Relaxed structures from a DFT study of these cases:
- Pt in place of one Nb atom in the top plane of the Nb(110) surface
- Pt in place of one Nb atom 2.2 Å below the Nb(110) surface
- Pt in place of one Nb atom 4.6 Å below the Nb(110) surface

They can include metastable forms, forms that only their symmetry keeps from distorting, and reference structures, such as a clean host or a free molecule. Many lattices were held, and may come from another functional. Learned potentials proposed many of the starting structures, and made any amorphous part.

A slab (47 Nb and 1 Pt atoms), relaxed in rev-vdW-DF2 with the first 16 atoms held:
48
Lattice="8.0564 0 0 -2.6855 7.5957 0 0 0 25.1" pbc="T T F"
Nb 4.028 0 5.5
Nb 6.714 0.949 5.5
Nb 1.343 1.899 5.5
Nb 4.028 2.848 5.5
Nb -1.343 3.798 5.5
Nb 1.343 4.747 5.5
Nb 4.028 5.697 5.5
Nb -1.343 6.646 5.5
Nb 0 0 7.826
Nb 2.686 0.949 7.826
Nb 5.371 1.899 7.826
Nb 0 2.848 7.826
Nb 2.686 3.798 7.826
Nb 5.371 4.747 7.826
Nb 0 5.697 7.826
Nb 2.686 6.646 7.826
Nb 6.716 0.948 10.153
Nb 1.342 1.896 10.153
Nb 4.033 2.845 10.15
Nb -1.342 3.797 10.153
Nb 1.339 4.749 10.15
Nb 4.031 5.698 10.152
Nb -1.343 6.646 10.153
Nb 1.344 7.595 10.153
Nb 2.68 0.941 12.481
Nb 5.365 1.902 12.457
Nb 0 2.836 12.48
Nb 2.688 3.794 12.456
Nb 5.376 4.753 12.48
Nb 0.011 5.687 12.457
Nb 2.695 6.648 12.48
Nb -2.683 7.592 12.506
Nb 6.702 0.956 14.8
Nb 1.369 1.922 14.82
Nb 4.043 2.835 14.812
Nb -1.337 3.792 14.804
Nb 1.338 4.749 14.812
Nb 4.013 5.662 14.82
Nb -1.32 6.628 14.799
Nb 1.348 7.59 14.804
Pt -2.678 7.59 16.912
Nb 2.714 0.972 17.036
Nb 5.423 1.859 17.038
Nb 0.03 2.872 17.036
Nb 5.357 4.71 17.036
Nb -0.038 5.722 17.038
Nb 2.672 6.609 17.036
Nb 2.693 3.791 17.082

A slab (47 Nb and 1 Pt atoms), relaxed in rev-vdW-DF2 with the first 16 atoms held:
48
Lattice="8.0564 0 0 -2.6855 7.5957 0 0 0 25.1" pbc="T T F"
Nb 4.028 0 5.5
Nb 6.714 0.949 5.5
Nb 1.343 1.899 5.5
Nb 4.028 2.848 5.5
Nb -1.343 3.798 5.5
Nb 1.343 4.747 5.5
Nb 4.028 5.697 5.5
Nb -1.343 6.646 5.5
Nb 0 0 7.826
Nb 2.686 0.949 7.826
Nb 5.371 1.899 7.826
Nb 0 2.848 7.826
Nb 2.686 3.798 7.826
Nb 5.371 4.747 7.826
Nb 0 5.697 7.826
Nb 2.686 6.646 7.826
Nb 4.017 0.008 10.141
Nb 1.343 1.899 10.136
Nb -1.331 3.789 10.141
Nb 6.714 0.942 10.162
Nb 4.028 2.855 10.162
Nb 1.35 4.749 10.162
Nb 4.028 5.697 10.155
Nb -1.349 6.644 10.162
Nb 5.383 4.738 12.44
Nb 2.674 6.654 12.441
Nb 2.678 0.955 12.476
Nb 5.372 1.898 12.463
Nb 0.009 2.842 12.476
Nb 2.698 3.815 12.481
Nb 0.001 5.696 12.463
Nb 5.359 7.577 12.481
Nb 6.702 0.945 14.787
Nb 1.343 1.898 14.801
Nb 4.042 2.85 14.787
Nb 6.684 3.818 14.783
Nb 1.342 4.759 14.787
Pt 4.029 5.696 14.766
Nb -1.341 6.632 14.787
Nb 1.374 7.573 14.783
Nb 2.694 0.943 16.987
Nb 5.371 1.898 17.019
Nb -0.007 2.853 16.986
Nb 2.716 3.84 17.015
Nb 0.001 5.695 17.019
Nb 5.34 7.55 17.015
Nb 5.36 4.755 17.056
Nb 2.698 6.637 17.057

A slab (47 Nb and 1 Pt atoms), relaxed in rev-vdW-DF2 with the first 16 atoms held:
48
Lattice="8.0564 0 0 -2.6855 7.5957 0 0 0 25.1" pbc="T T F"
Nb 4.028 0 5.5
Nb 6.714 0.949 5.5
Nb 1.343 1.899 5.5
Nb 4.028 2.848 5.5
Nb -1.343 3.798 5.5
Nb 1.343 4.747 5.5
Nb 4.028 5.697 5.5
Nb -1.343 6.646 5.5
Nb 0 0 7.826
Nb 2.686 0.949 7.826
Nb 5.371 1.899 7.826
Nb 0 2.848 7.826
Nb 2.686 3.798 7.826
Nb 5.371 4.747 7.826
Nb 0 5.697 7.826
Nb 2.686 6.646 7.826
Nb 6.706 0.954 10.139
Nb 1.343 1.898 10.148
Nb 4.036 2.842 10.139
Nb 4.028 5.696 10.148
Nb 4.032 0.005 10.154
Nb 6.71 3.792 10.154
Nb 1.346 4.744 10.164
Nb -1.347 6.648 10.163
Nb 8.031 0.016 12.453
Nb 2.678 0.954 12.452
Pt 5.37 1.896 12.457
Nb 0.006 2.839 12.452
Nb 2.711 3.778 12.452
Nb 5.362 4.749 12.452
Nb 0 5.695 12.458
Nb 2.694 6.64 12.452
Nb 4.035 0.005 14.758
Nb 6.716 0.944 14.785
Nb 1.343 1.896 14.767
Nb 4.026 2.847 14.786
Nb 6.708 3.786 14.758
Nb 1.342 4.745 14.76
Nb 4.029 5.693 14.767
Nb -1.34 6.642 14.76
Nb 2.693 0.942 16.998
Nb 5.372 1.895 17.003
Nb -0.006 2.849 16.998
Nb 2.655 3.815 17.015
Nb 5.379 4.738 16.998
Nb 2.68 6.648 16.998
Nb -2.654 7.57 17.015
Nb 0.001 5.693 17.053
